Relaxed structures from a DFT study of these cases:
- MoO2Cl2 adsorbed on a full inhibitor layer of ethanol (bound by EtOH + OH* → C2H5O* + H2O; 5.9 per nm²) on amorphous HfO2 with 6.7 OH per nm²
- the reaction [C2H5O]* + MoO2Cl2 → Cl* + [C2H5O]MoO2Cl at a full inhibitor layer of ethanol (bound by EtOH + OH* → C2H5O* + H2O; 5.9 per nm²) on amorphous HfO2 with 6.7 OH per nm²
- the reaction MoO2Cl2 → MoO2Cl* + Cl* at a full inhibitor layer of ethanol (bound by EtOH + OH* → C2H5O* + H2O; 5.9 per nm²) on amorphous HfO2 with 6.7 OH per nm²
- the reaction O-H* + MoO2Cl2 → O-MoO2Cl* + HCl at a full inhibitor layer of ethanol (bound by EtOH + OH* → C2H5O* + H2O; 5.9 per nm²) on amorphous HfO2 with 6.7 OH per nm²
- MoO2Cl2 adsorbed on a full inhibitor layer of ethanol (bound by EtOH + OH* → C2H5O* + H2O; 5.9 per nm²), less one molecule per cell, on amorphous HfO2 with 6.7 OH per nm²
- the reaction MoO2Cl2 → MoO2Cl* + Cl* at a full inhibitor layer of ethanol (bound by EtOH + OH* → C2H5O* + H2O; 5.9 per nm²), less one molecule per cell, on amorphous HfO2 with 6.7 OH per nm²
- the reaction [C2H5O]* + MoO2Cl2 → Cl* + [C2H5O]MoO2Cl at a full inhibitor layer of ethanol (bound by EtOH + OH* → C2H5O* + H2O; 5.9 per nm²), less one molecule per cell, on amorphous HfO2 with 6.7 OH per nm²
- the reaction O-H* + MoO2Cl2 → O-MoO2Cl* + HCl at a full inhibitor layer of ethanol (bound by EtOH + OH* → C2H5O* + H2O; 5.9 per nm²), less one molecule per cell, on amorphous HfO2 with 6.7 OH per nm²

They can include metastable forms and reference structures, such as a clean host or a free molecule. Learned potentials proposed many of the starting structures, and made any amorphous part.

A slab (C14H42Hf28O63), relaxed in r2SCAN+rVV10 with the first 49 atoms held:
147
Lattice="11.0452 0 0 -0.3012 10.8186 0 0 0 30" pbc="T T F"
H 3.936 6.808 6
O 4.147 7.473 6.655
H 0.503 1.544 7.021
H 2.618 3.776 7.005
O 1.034 0.885 7.479
O 1.971 3.436 7.627
H 6.892 8.544 7.691
O 1.544 9.102 7.87
O 9.528 8.735 8.066
Hf 3.057 7.979 8.209
H 4.377 10.627 8.22
O 2.018 6.307 8.3
O 4.565 9.685 8.312
O 6.901 8.257 8.61
Hf -0.088 9.996 8.559
O 10.165 4.413 8.75
Hf 2.333 1.742 8.914
O 4.261 1.958 8.916
Hf 1.026 4.792 8.981
H 6.879 6.044 8.958
O 9.872 0.572 9.287
O 6.962 5.309 9.578
O 7.571 2.533 9.751
Hf 8.725 8.243 9.782
O 1.72 0.124 9.932
Hf 5.617 9.168 10.042
O 1.548 3.061 10.13
Hf 8.717 4.309 10.109
O 3.958 7.954 10.117
Hf 5.618 2.347 10.356
O 9.403 6.454 10.389
O 10.53 9.066 10.431
O 5.564 0.263 10.567
Hf 8.797 1.012 10.78
O 7.66 9.826 10.836
O 0.983 5.385 10.872
O 5.046 4.194 10.951
O 6.887 7.56 10.973
O 9.74 2.813 11.216
Hf 6.206 5.764 11.69
O 1.466 8.172 11.661
Hf 0.733 10.249 11.7
Hf -0.152 6.857 11.828
Hf 0.517 3.438 11.92
O 7.726 4.499 11.956
O 4.279 2.079 12.061
O 6.846 1.814 12.203
Hf 3.387 7.977 12.179
O 5.192 9.052 12.168
O 9.966 0.184 12.26
O 1.001 1.49 12.355
O 4.173 6.125 12.351
Hf 5.165 0.301 12.642
O 10.267 5.037 12.571
O 2.786 10.198 12.564
Hf 4.037 3.958 12.818
O 9.406 8.12 12.819
Hf 7.371 8.658 12.768
O 2.065 4.02 13.15
O 6.786 6.856 13.463
O 6.713 10.446 13.494
Hf 7.455 3.161 13.588
O 5.792 4.327 13.629
O 0.439 9.916 13.731
O 0.427 6.849 13.871
Hf 10.763 1.069 13.986
O -0.065 3.15 14.18
O 3.024 8.122 14.244
O 8.836 1.756 14.311
Hf 10.254 5.133 14.548
O 4.481 0.038 14.558
Hf 10.154 8.623 14.749
O 3.834 2.772 14.817
Hf 2.249 10.093 14.75
O 8.299 4.704 14.854
O 7.885 8.715 14.937
O 6.491 1.875 14.977
H 5.633 5.15 14.952
O 1.519 1.234 15.095
Hf 1.87 3.33 15.1
O 3.232 5.223 15.133
Hf 7.856 0.169 15.156
Hf 1.922 6.79 15.316
Hf 7.544 6.633 15.434
O 9.577 10.524 15.376
O 9.576 6.823 15.552
O 0.769 5.014 15.787
O 0.991 8.621 15.843
O 5.764 5.582 15.86
Hf 4.818 1.473 15.954
O 3.324 0.011 16.706
O 6.478 0.123 16.762
Hf 4.16 4.922 16.967
O 2.551 3.485 17.175
O 2.833 6.617 17.218
H 6.582 8.953 17.2
O 5.253 3.061 17.316
H 7.278 2.638 17.35
O 7.541 6.96 17.394
H 4.913 9.461 17.444
H 10.081 8.36 17.471
C 5.956 9.767 17.568
H 1.887 1.121 17.684
H 1.354 10.2 17.735
C 2.413 0.171 17.796
H 6.853 4.293 17.777
H 2.556 8.533 17.848
C 6.557 3.248 17.905
H 8.658 9.34 17.852
H 0.785 2.838 18.027
H 1.036 4.581 18.05
C 1.538 3.621 18.19
C 9.28 8.514 18.195
C 2.698 7.548 18.291
C 8.452 7.253 18.418
H 9.135 6.401 18.56
H 0.611 7.138 18.586
O 4.793 5.477 18.716
H 3.63 7.555 18.859
C 6.271 10.029 19.024
C 3.137 0.118 19.124
H 9.756 8.82 19.131
H 7.268 10.458 19.139
H 3.885 0.915 19.186
C 1.525 7.204 19.178
H 3.345 9.983 19.264
C 6.541 2.875 19.368
H 7.9 7.368 19.36
H 6.35 1.812 19.496
H 5.662 7.158 19.477
H 5.55 10.708 19.475
C 2.116 3.51 19.582
H 6.242 9.093 19.585
H 2.582 2.541 19.747
H 2.87 4.281 19.749
C 5.496 6.107 19.741
H 1.681 6.253 19.689
H 7.508 3.103 19.826
H 6.492 5.653 19.827
H 2.431 0.253 19.948
H 5.766 3.435 19.891
H 1.385 7.981 19.935
H 1.32 3.642 20.32
H 3.787 6.481 21.017
C 4.77 6.009 21.071
H 4.631 4.966 21.361
H 5.347 6.507 21.854

A slab (C14Cl2H42Hf28MoO65), relaxed in r2SCAN+rVV10 with the first 49 atoms held:
152
Lattice="11.0452 0 0 -0.3012 10.8186 0 0 0 30" pbc="T T F"
H 3.936 6.808 6
O 4.147 7.473 6.655
H 0.503 1.544 7.021
H 2.618 3.776 7.005
O 1.034 0.885 7.479
O 1.971 3.436 7.627
H 6.892 8.544 7.691
O 1.544 9.102 7.87
O 9.528 8.735 8.066
Hf 3.057 7.979 8.209
H 4.377 10.627 8.22
O 2.018 6.307 8.3
O 4.565 9.685 8.312
O 6.901 8.257 8.61
Hf -0.088 9.996 8.559
O 10.165 4.413 8.75
Hf 2.333 1.742 8.914
O 4.261 1.958 8.916
Hf 1.026 4.792 8.981
H 6.879 6.044 8.958
O 9.872 0.572 9.287
O 6.962 5.309 9.578
O 7.571 2.533 9.751
Hf 8.725 8.243 9.782
O 1.72 0.124 9.932
Hf 5.617 9.168 10.042
O 1.548 3.061 10.13
Hf 8.717 4.309 10.109
O 3.958 7.954 10.117
Hf 5.618 2.347 10.356
O 9.403 6.454 10.389
O 10.53 9.066 10.431
O 5.564 0.263 10.567
Hf 8.797 1.012 10.78
O 7.66 9.826 10.836
O 0.983 5.385 10.872
O 5.046 4.194 10.951
O 6.887 7.56 10.973
O 9.74 2.813 11.216
Hf 6.206 5.764 11.69
O 1.466 8.172 11.661
Hf 0.733 10.249 11.7
Hf -0.152 6.857 11.828
Hf 0.517 3.438 11.92
O 7.726 4.499 11.956
O 4.279 2.079 12.061
O 6.846 1.814 12.203
Hf 3.387 7.977 12.179
O 5.192 9.052 12.168
O 9.919 0.186 12.272
O 0.973 1.479 12.298
O 4.154 6.134 12.361
O 10.256 5.089 12.645
O 2.792 10.2 12.552
Hf 5.171 0.312 12.672
Hf 4.025 3.935 12.749
O 9.447 8.09 12.837
Hf 7.39 8.683 12.759
O 2.086 4.041 13.155
O 6.769 6.903 13.449
O 6.706 10.459 13.492
Hf 7.426 3.166 13.578
O 5.78 4.391 13.552
O 0.403 9.912 13.698
Hf 10.726 1.076 13.95
O -0.01 3.186 14.064
O 0.496 6.732 14.122
O 8.83 1.819 14.327
O 3.016 8.163 14.314
O 4.446 0.137 14.586
Hf 10.206 5.109 14.628
O 3.888 2.91 14.688
Hf 2.24 10.145 14.715
O 8.27 4.77 14.76
H 5.631 5.107 14.776
Hf 10.136 8.639 14.783
O 1.56 1.216 14.929
O 6.41 1.894 14.858
O 7.886 8.761 14.898
Hf 1.911 3.213 15.065
Hf 7.816 0.236 15.155
O 9.555 10.568 15.341
Hf 7.462 6.724 15.43
O 2.578 5.104 15.629
O 9.494 6.833 15.576
Hf 1.949 7.054 15.642
O 5.643 5.617 15.681
O 0.92 8.805 15.861
Hf 4.748 1.597 16.002
H 7.643 3.129 16.571
O 3.116 0.055 16.688
O 6.411 0.289 16.716
Cl -0.076 3.651 16.741
H 1.045 0.008 16.91
Hf 4.283 4.879 16.958
O 3.133 2.969 17.053
O 5.647 3.143 17.109
O 3.427 6.841 17.183
H 4.586 9.869 17.241
O 0.706 6.465 17.308
O 7.179 7.279 17.283
H 6.163 9.135 17.337
C 7.018 3.427 17.418
C 1.933 0.226 17.504
H 7.133 4.506 17.534
C 5.612 10.045 17.549
H 9.528 8.677 17.577
H 8.189 9.839 17.584
H 1.851 1.268 17.772
H 3.433 8.705 18.013
C 8.661 9.029 18.143
O 9.259 5.477 18.341
C 3.729 7.696 18.289
C 2.657 3.174 18.404
H 4.811 7.684 18.422
C 7.694 7.898 18.439
H 7.553 1.662 18.547
H 1.608 2.898 18.463
H 1.354 9.14 18.458
H 2.651 4.262 18.611
C 7.496 2.74 18.678
O 4.988 5.188 18.724
C 1.574 10.169 18.732
Mo 10.807 6.03 18.773
H 8.491 3.118 18.921
H 6.863 8.281 19.039
C 5.647 10.435 19.011
H 8.19 7.15 19.053
H 9.049 9.442 19.076
H 5.455 0.577 19.164
H 3.401 1.382 19.309
H 2.492 10.196 19.324
C 3.476 2.459 19.444
H 4.519 2.761 19.39
H 0.755 10.515 19.369
H 6.667 10.521 19.387
H 6.838 2.954 19.521
H 1.958 7.529 19.535
H 6.8 5.394 19.636
C 3.023 7.306 19.57
H 5.125 9.691 19.615
O 10.572 7.447 19.678
C 5.739 5.579 19.842
H 3.163 6.252 19.798
H 5.632 6.66 19.991
H 3.092 2.705 20.435
Cl 0.589 4.563 20.352
H 3.432 7.885 20.403
H 5.52 3.8 21.075
C 5.321 4.871 21.118
H 4.257 5.012 21.319
H 5.884 5.283 21.958

A slab (C14H42Hf28O63), relaxed in r2SCAN+rVV10 with the first 49 atoms held:
147
Lattice="11.0452 0 0 -0.3012 10.8186 0 0 0 30" pbc="T T F"
H 3.936 6.808 6
O 4.147 7.473 6.655
H 0.503 1.544 7.021
H 2.618 3.776 7.005
O 1.034 0.885 7.479
O 1.971 3.436 7.627
H 6.892 8.544 7.691
O 1.544 9.102 7.87
O 9.528 8.735 8.066
Hf 3.057 7.979 8.209
H 4.377 10.627 8.22
O 2.018 6.307 8.3
O 4.565 9.685 8.312
O 6.901 8.257 8.61
Hf -0.088 9.996 8.559
O 10.165 4.413 8.75
Hf 2.333 1.742 8.914
O 4.261 1.958 8.916
Hf 1.026 4.792 8.981
H 6.879 6.044 8.958
O 9.872 0.572 9.287
O 6.962 5.309 9.578
O 7.571 2.533 9.751
Hf 8.725 8.243 9.782
O 1.72 0.124 9.932
Hf 5.617 9.168 10.042
O 1.548 3.061 10.13
Hf 8.717 4.309 10.109
O 3.958 7.954 10.117
Hf 5.618 2.347 10.356
O 9.403 6.454 10.389
O 10.53 9.066 10.431
O 5.564 0.263 10.567
Hf 8.797 1.012 10.78
O 7.66 9.826 10.836
O 0.983 5.385 10.872
O 5.046 4.194 10.951
O 6.887 7.56 10.973
O 9.74 2.813 11.216
Hf 6.206 5.764 11.69
O 1.466 8.172 11.661
Hf 0.733 10.249 11.7
Hf -0.152 6.857 11.828
Hf 0.517 3.438 11.92
O 7.726 4.499 11.956
O 4.279 2.079 12.061
O 6.846 1.814 12.203
Hf 3.387 7.977 12.179
O 5.192 9.052 12.168
O 9.964 0.187 12.265
O 0.998 1.493 12.356
O 4.169 6.119 12.35
Hf 5.173 0.304 12.646
O 10.274 5.038 12.578
O 2.782 10.196 12.562
Hf 4.036 3.959 12.812
O 9.402 8.11 12.813
Hf 7.37 8.662 12.762
O 2.068 4.007 13.158
O 6.757 6.865 13.473
O 6.721 10.45 13.474
Hf 7.462 3.153 13.585
O 5.791 4.31 13.621
O 0.441 9.912 13.73
O 0.408 6.864 13.884
Hf 10.776 1.072 13.993
O -0.064 3.159 14.201
O 3.018 8.111 14.238
O 8.849 1.759 14.32
O 4.482 0.007 14.554
Hf 10.241 5.148 14.556
Hf 10.156 8.609 14.747
O 8.285 4.722 14.84
Hf 2.245 10.089 14.755
O 6.477 1.848 14.923
O 3.843 2.777 14.881
O 7.889 8.732 14.913
H 5.662 5.025 14.969
Hf 7.884 0.151 15.138
O 1.531 1.232 15.095
Hf 1.868 3.344 15.122
O 3.215 5.195 15.157
Hf 1.931 6.789 15.326
Hf 7.501 6.649 15.432
O 9.597 10.517 15.383
O 9.539 6.833 15.583
O 0.756 5.041 15.793
Hf 4.839 1.44 15.945
O 5.784 5.468 15.875
O 0.992 8.619 15.852
O 3.346 0.006 16.711
O 6.563 0.155 16.764
H 7.9 2.733 17.025
Hf 4.168 4.878 16.988
O 2.484 3.527 17.207
O 2.95 6.661 17.177
O 7.304 7.114 17.333
O 5.173 2.953 17.401
H 7.484 4.354 17.56
H 2.92 8.647 17.646
H 1.912 1.105 17.709
H 6.203 9.113 17.678
C 2.473 0.173 17.828
H 8.546 9.911 17.808
H 1.441 10.176 17.823
C 7.552 3.315 17.881
C 6.401 10.158 17.933
H 0.647 2.96 17.952
H 0.995 4.682 18.057
C 1.437 3.69 18.178
C 2.936 7.689 18.167
H 9.615 6.072 18.262
C 6.212 2.824 18.385
H 0.817 7.648 18.466
H 9.603 7.811 18.543
C 7.799 10.313 18.5
H 8.327 0.548 18.679
H 6.283 1.772 18.678
H 8.296 3.246 18.68
C 7.655 6.892 18.662
H 3.868 7.64 18.728
H 5.656 10.479 18.667
O 4.678 5.324 18.829
C 9.159 6.865 18.86
H 7.216 5.947 19.009
C 3.252 0.185 19.128
C 1.726 7.552 19.061
H 3.952 1.026 19.154
H 5.906 3.393 19.26
H 7.216 7.682 19.291
H 3.519 10.08 19.253
H 7.905 9.774 19.443
C 1.931 3.497 19.593
H 1.713 6.578 19.556
H 2.331 2.497 19.748
H 2.716 4.216 19.825
H 1.72 8.329 19.829
H 9.409 6.7 19.912
H 2.576 0.284 19.98
C 4.705 5.885 20.11
H 5.258 6.833 20.088
H 1.104 3.652 20.291
H 3.683 6.127 20.434
H 6.388 4.778 20.914
C 5.338 4.97 21.144
H 4.814 4.013 21.194
H 5.287 5.439 22.13

A slab (C14Cl2H42Hf28MoO65), relaxed in r2SCAN+rVV10 with the first 49 atoms held:
152
Lattice="11.0452 0 0 -0.3012 10.8186 0 0 0 30" pbc="T T F"
H 3.936 6.808 6
O 4.147 7.473 6.655
H 0.503 1.544 7.021
H 2.618 3.776 7.005
O 1.034 0.885 7.479
O 1.971 3.436 7.627
H 6.892 8.544 7.691
O 1.544 9.102 7.87
O 9.528 8.735 8.066
Hf 3.057 7.979 8.209
H 4.377 10.627 8.22
O 2.018 6.307 8.3
O 4.565 9.685 8.312
O 6.901 8.257 8.61
Hf -0.088 9.996 8.559
O 10.165 4.413 8.75
Hf 2.333 1.742 8.914
O 4.261 1.958 8.916
Hf 1.026 4.792 8.981
H 6.879 6.044 8.958
O 9.872 0.572 9.287
O 6.962 5.309 9.578
O 7.571 2.533 9.751
Hf 8.725 8.243 9.782
O 1.72 0.124 9.932
Hf 5.617 9.168 10.042
O 1.548 3.061 10.13
Hf 8.717 4.309 10.109
O 3.958 7.954 10.117
Hf 5.618 2.347 10.356
O 9.403 6.454 10.389
O 10.53 9.066 10.431
O 5.564 0.263 10.567
Hf 8.797 1.012 10.78
O 7.66 9.826 10.836
O 0.983 5.385 10.872
O 5.046 4.194 10.951
O 6.887 7.56 10.973
O 9.74 2.813 11.216
Hf 6.206 5.764 11.69
O 1.466 8.172 11.661
Hf 0.733 10.249 11.7
Hf -0.152 6.857 11.828
Hf 0.517 3.438 11.92
O 7.726 4.499 11.956
O 4.279 2.079 12.061
O 6.846 1.814 12.203
Hf 3.387 7.977 12.179
O 5.192 9.052 12.168
O 9.965 0.189 12.261
O 1.001 1.496 12.348
O 4.178 6.126 12.351
O 10.268 5.04 12.574
O 2.794 10.206 12.584
Hf 5.176 0.311 12.671
Hf 4.035 3.949 12.812
O 9.396 8.115 12.794
Hf 7.377 8.674 12.755
O 2.068 4.024 13.164
O 6.784 6.85 13.494
O 6.728 10.45 13.461
Hf 7.446 3.157 13.577
O 5.783 4.328 13.616
O 0.447 9.917 13.724
O 0.368 6.869 13.893
Hf 10.782 1.079 13.985
O -0.068 3.166 14.19
O 3.01 8.102 14.235
O 8.847 1.778 14.323
Hf 10.212 5.154 14.551
O 4.212 10.799 14.603
Hf 10.151 8.607 14.737
O 6.412 1.845 14.825
O 8.247 4.743 14.819
Hf 2.256 10.09 14.766
O 3.835 2.75 14.853
O 7.905 8.734 14.903
H 5.647 4.956 15.019
Hf 7.898 0.177 15.121
O 1.523 1.238 15.082
Hf 1.872 3.343 15.125
O 3.213 5.195 15.2
Hf 1.914 6.78 15.319
Hf 7.428 6.663 15.416
O 9.603 10.52 15.355
O 9.467 6.842 15.593
O 0.734 5.039 15.773
O 0.975 8.614 15.826
O 5.779 5.403 15.919
Hf 4.853 1.465 15.966
O 3.313 0.04 16.733
O 6.795 0.437 16.841
Cl 5.827 8.164 17.03
H 8.162 4.305 17.096
Hf 4.12 4.931 17.06
O 2.495 3.496 17.221
O 2.763 6.617 17.228
H 9.543 0.937 17.337
O 5.138 3.032 17.407
H 1.211 10.255 17.516
O 7.628 6.197 17.648
H 1.849 1.15 17.68
H 0.508 3.144 17.656
H 2.616 8.591 17.696
C 2.301 0.158 17.752
H 8.444 2.22 17.881
H 10.222 5.474 17.903
C 7.595 0.232 18.013
C 8.158 4.901 18.012
H 7.678 10.028 18.01
C 8.772 1.197 18.069
C 1.365 3.682 18.091
H 1.1 4.737 18.081
H 0.397 7.595 18.157
C 2.553 7.637 18.213
H 5.001 1.247 18.452
C 9.531 5.018 18.612
C 4.989 2.337 18.651
H 7.453 4.455 18.708
H 6.961 0.323 18.893
H 9.889 4.019 18.865
C 1.205 7.491 18.884
H 3.372 7.601 18.927
O 4.451 5.315 18.971
H 9.242 1.153 19.056
H 4.003 2.559 19.057
Mo 7.131 7.459 19.095
H 3.168 9.856 19.201
C 2.498 10.712 19.165
H 7.046 2.385 19.319
O 8.59 8.288 19.271
H 1.105 6.523 19.379
C 1.58 3.211 19.511
H 9.519 5.612 19.527
H 3.324 0.736 19.605
H 1.694 2.132 19.584
H 1.074 8.265 19.641
C 6.055 2.646 19.673
H 1.64 10.498 19.807
H 2.454 3.687 19.95
H 6.035 3.702 19.923
H 0.715 3.501 20.112
Cl 5.642 8.926 20.138
C 3.959 5.721 20.238
H 2.865 5.759 20.197
O 7.126 6.255 20.276
H 4.301 6.736 20.455
H 5.856 2.072 20.582
H 4.086 3.798 21.266
C 4.376 4.841 21.402
H 5.451 4.886 21.57
H 3.878 5.212 22.301

A slab (C12ClH37Hf28O62), relaxed in r2SCAN+rVV10 with the first 49 atoms held:
140
Lattice="11.0452 0 0 -0.3012 10.8186 0 0 0 30" pbc="T T F"
H 3.936 6.808 6
O 4.147 7.473 6.655
H 0.503 1.544 7.021
H 2.618 3.776 7.005
O 1.034 0.885 7.479
O 1.971 3.436 7.627
H 6.892 8.544 7.691
O 1.544 9.102 7.87
O 9.528 8.735 8.066
Hf 3.057 7.979 8.209
H 4.377 10.627 8.22
O 2.018 6.307 8.3
O 4.565 9.685 8.312
O 6.901 8.257 8.61
Hf -0.088 9.996 8.559
O 10.165 4.413 8.75
Hf 2.333 1.742 8.914
O 4.261 1.958 8.916
Hf 1.026 4.792 8.981
H 6.879 6.044 8.958
O 9.872 0.572 9.287
O 6.962 5.309 9.578
O 7.571 2.533 9.751
Hf 8.725 8.243 9.782
O 1.72 0.124 9.932
Hf 5.617 9.168 10.042
O 1.548 3.061 10.13
Hf 8.717 4.309 10.109
O 3.958 7.954 10.117
Hf 5.618 2.347 10.356
O 9.403 6.454 10.389
O 10.53 9.066 10.431
O 5.564 0.263 10.567
Hf 8.797 1.012 10.78
O 7.66 9.826 10.836
O 0.983 5.385 10.872
O 5.046 4.194 10.951
O 6.887 7.56 10.973
O 9.74 2.813 11.216
Hf 6.206 5.764 11.69
O 1.466 8.172 11.661
Hf 0.733 10.249 11.7
Hf -0.152 6.857 11.828
Hf 0.517 3.438 11.92
O 7.726 4.499 11.956
O 4.279 2.079 12.061
O 6.846 1.814 12.203
Hf 3.387 7.977 12.179
O 5.192 9.052 12.168
O 9.959 0.188 12.266
O 0.996 1.492 12.356
O 4.179 6.125 12.353
Hf 5.167 0.303 12.648
O 10.27 5.038 12.572
O 2.783 10.198 12.559
Hf 4.037 3.957 12.822
O 9.4 8.12 12.816
Hf 7.377 8.674 12.76
O 2.066 4.02 13.155
O 6.788 6.854 13.47
O 6.723 10.452 13.481
Hf 7.453 3.15 13.585
O 5.793 4.326 13.628
O 0.439 9.917 13.729
O 0.411 6.859 13.878
Hf 10.77 1.073 13.993
O -0.064 3.157 14.192
O 3.019 8.116 14.238
O 8.843 1.764 14.331
Hf 10.25 5.144 14.549
O 4.479 0.008 14.556
O 3.836 2.774 14.846
O 8.283 4.726 14.828
Hf 10.161 8.616 14.755
Hf 2.245 10.088 14.757
O 6.466 1.857 14.919
O 7.867 8.715 14.931
H 5.639 5.089 14.98
O 1.524 1.234 15.095
Hf 1.871 3.344 15.12
Hf 7.87 0.162 15.153
O 3.232 5.208 15.154
Hf 1.933 6.783 15.322
Hf 7.518 6.624 15.379
O 9.582 10.514 15.379
O 9.538 6.83 15.555
O 0.762 5.038 15.781
O 0.986 8.62 15.841
Hf 4.825 1.451 15.944
O 5.781 5.534 15.882
O 3.335 0.009 16.712
O 6.534 0.192 16.764
Hf 4.162 4.906 17.01
H 7.825 2.806 17.153
O 2.482 3.544 17.197
O 2.876 6.645 17.201
O 5.129 2.974 17.394
H 6.037 9.142 17.636
H 1.91 1.15 17.676
H 2.677 8.605 17.722
C 2.428 0.196 17.803
Cl 7.466 7.049 17.805
H 1.364 10.229 17.758
H 7.438 4.376 17.873
C 6.254 10.172 17.926
H 0.706 2.903 18.026
H 8.398 9.918 17.954
C 7.463 3.302 18.057
H 0.961 4.646 18.059
C 1.46 3.684 18.199
C 2.754 7.64 18.221
C 6.096 2.79 18.446
H 0.632 7.388 18.48
C 7.597 10.262 18.615
H 5.457 10.501 18.599
H 6.144 1.724 18.684
O 4.727 5.397 18.799
H 3.67 7.642 18.808
H 8.108 0.472 18.92
H 8.173 3.112 18.867
C 3.147 0.161 19.135
C 1.54 7.397 19.087
H 3.886 0.966 19.201
H 5.725 3.311 19.327
H 3.36 10.03 19.286
H 7.619 9.618 19.496
C 2.019 3.564 19.599
H 1.619 6.445 19.616
H 5.445 7.076 19.716
H 2.493 2.598 19.758
H 2.763 4.34 19.786
H 1.444 8.193 19.831
H 2.433 0.296 19.951
C 5.024 6.097 19.976
H 1.211 3.679 20.325
H 6.945 5.186 20.308
H 4.094 6.272 20.539
C 6.018 5.363 20.855
H 5.617 4.407 21.2
H 6.248 5.97 21.733

A slab (C12Cl2H38Hf28MoO65), relaxed in r2SCAN+rVV10 with the first 49 atoms held:
146
Lattice="11.0452 0 0 -0.3012 10.8186 0 0 0 30" pbc="T T F"
H 3.936 6.808 6
O 4.147 7.473 6.655
H 0.503 1.544 7.021
H 2.618 3.776 7.005
O 1.034 0.885 7.479
O 1.971 3.436 7.627
H 6.892 8.544 7.691
O 1.544 9.102 7.87
O 9.528 8.735 8.066
Hf 3.057 7.979 8.209
H 4.377 10.627 8.22
O 2.018 6.307 8.3
O 4.565 9.685 8.312
O 6.901 8.257 8.61
Hf -0.088 9.996 8.559
O 10.165 4.413 8.75
Hf 2.333 1.742 8.914
O 4.261 1.958 8.916
Hf 1.026 4.792 8.981
H 6.879 6.044 8.958
O 9.872 0.572 9.287
O 6.962 5.309 9.578
O 7.571 2.533 9.751
Hf 8.725 8.243 9.782
O 1.72 0.124 9.932
Hf 5.617 9.168 10.042
O 1.548 3.061 10.13
Hf 8.717 4.309 10.109
O 3.958 7.954 10.117
Hf 5.618 2.347 10.356
O 9.403 6.454 10.389
O 10.53 9.066 10.431
O 5.564 0.263 10.567
Hf 8.797 1.012 10.78
O 7.66 9.826 10.836
O 0.983 5.385 10.872
O 5.046 4.194 10.951
O 6.887 7.56 10.973
O 9.74 2.813 11.216
Hf 6.206 5.764 11.69
O 1.466 8.172 11.661
Hf 0.733 10.249 11.7
Hf -0.152 6.857 11.828
Hf 0.517 3.438 11.92
O 7.726 4.499 11.956
O 4.279 2.079 12.061
O 6.846 1.814 12.203
Hf 3.387 7.977 12.179
O 5.192 9.052 12.168
O 9.939 0.17 12.281
O 0.977 1.483 12.32
O 4.187 6.12 12.361
O 2.751 10.176 12.535
Hf 5.168 0.299 12.633
O 10.288 5.049 12.594
Hf 4.03 3.948 12.842
O 9.415 8.081 12.803
Hf 7.41 8.732 12.759
O 2.061 3.984 13.169
O 6.767 6.949 13.514
O 6.668 10.46 13.526
Hf 7.484 3.13 13.598
O 5.816 4.305 13.611
O 0.384 9.917 13.738
O 0.374 6.897 13.931
Hf 10.801 1.096 13.951
O -0.063 3.159 14.162
O 3.032 8.094 14.223
O 8.859 1.685 14.285
O 4.418 0.08 14.49
Hf 10.238 5.147 14.577
Hf 2.24 10.092 14.726
O 8.294 4.684 14.833
Hf 10.206 8.543 14.771
O 3.845 2.793 14.859
O 8.084 8.906 14.861
O 1.602 1.198 14.981
O 6.521 1.88 15.014
H 5.743 4.883 14.962
O 3.221 5.173 15.149
Hf 7.846 0.171 15.217
Hf 1.851 3.328 15.173
Hf 7.434 6.638 15.403
Hf 1.977 6.785 15.36
O 9.463 6.818 15.626
O 9.779 10.634 15.663
O 0.767 5.062 15.789
O 1.037 8.619 15.84
Hf 4.819 1.44 15.947
O 5.853 5.345 15.873
O 5.943 10.656 16.544
H 5.605 9.758 16.65
O 3.062 10.793 16.664
O -0.05 2.124 16.806
Hf 4.206 4.849 16.977
O 6.807 7.539 17.03
O 3.096 6.71 17.137
O 8.444 1.101 17.213
O 2.544 3.518 17.196
H 7.795 3.512 17.15
Mo 10.122 0.781 17.415
O 5.177 2.916 17.409
H 3.362 8.694 17.561
H 1.822 0.819 17.72
C 2.601 0.057 17.859
H 7.66 9.13 18.009
H 1.79 9.927 18.017
C 7.386 3.689 18.145
C 3.396 7.739 18.089
H -0.04 4.215 18.152
H 7.093 4.736 18.216
C 7.158 8.18 18.229
Cl 10.3 9.442 18.216
H 6.528 1.737 18.428
C 6.205 2.783 18.41
H 4.422 7.584 18.425
C 1.954 3.451 18.514
H 1.156 5.462 18.511
H 8.937 7.007 18.542
H 1.579 2.442 18.671
C 0.84 4.448 18.749
O 4.664 5.24 18.827
H 6.241 8.437 18.781
H 3.911 1.401 18.935
H 8.169 3.494 18.883
H 1.408 7.849 18.912
C 3.463 0.412 19.051
C 8.048 7.315 19.098
H 2.763 3.614 19.228
H 3.966 10.5 19.174
C 2.436 7.718 19.253
H 5.755 3.01 19.381
H 7.517 6.423 19.423
Cl 10.31 1.406 19.648
H 0.56 4.408 19.805
H 2.508 6.774 19.791
H 2.667 8.527 19.95
H 2.859 0.422 19.962
H 8.374 7.868 19.981
C 5.005 5.538 20.146
H 6.052 5.252 20.318
H 4.943 6.623 20.316
H 4.224 3.732 21.047
H 3.08 5.081 21.04
C 4.132 4.815 21.157
H 4.44 5.08 22.17
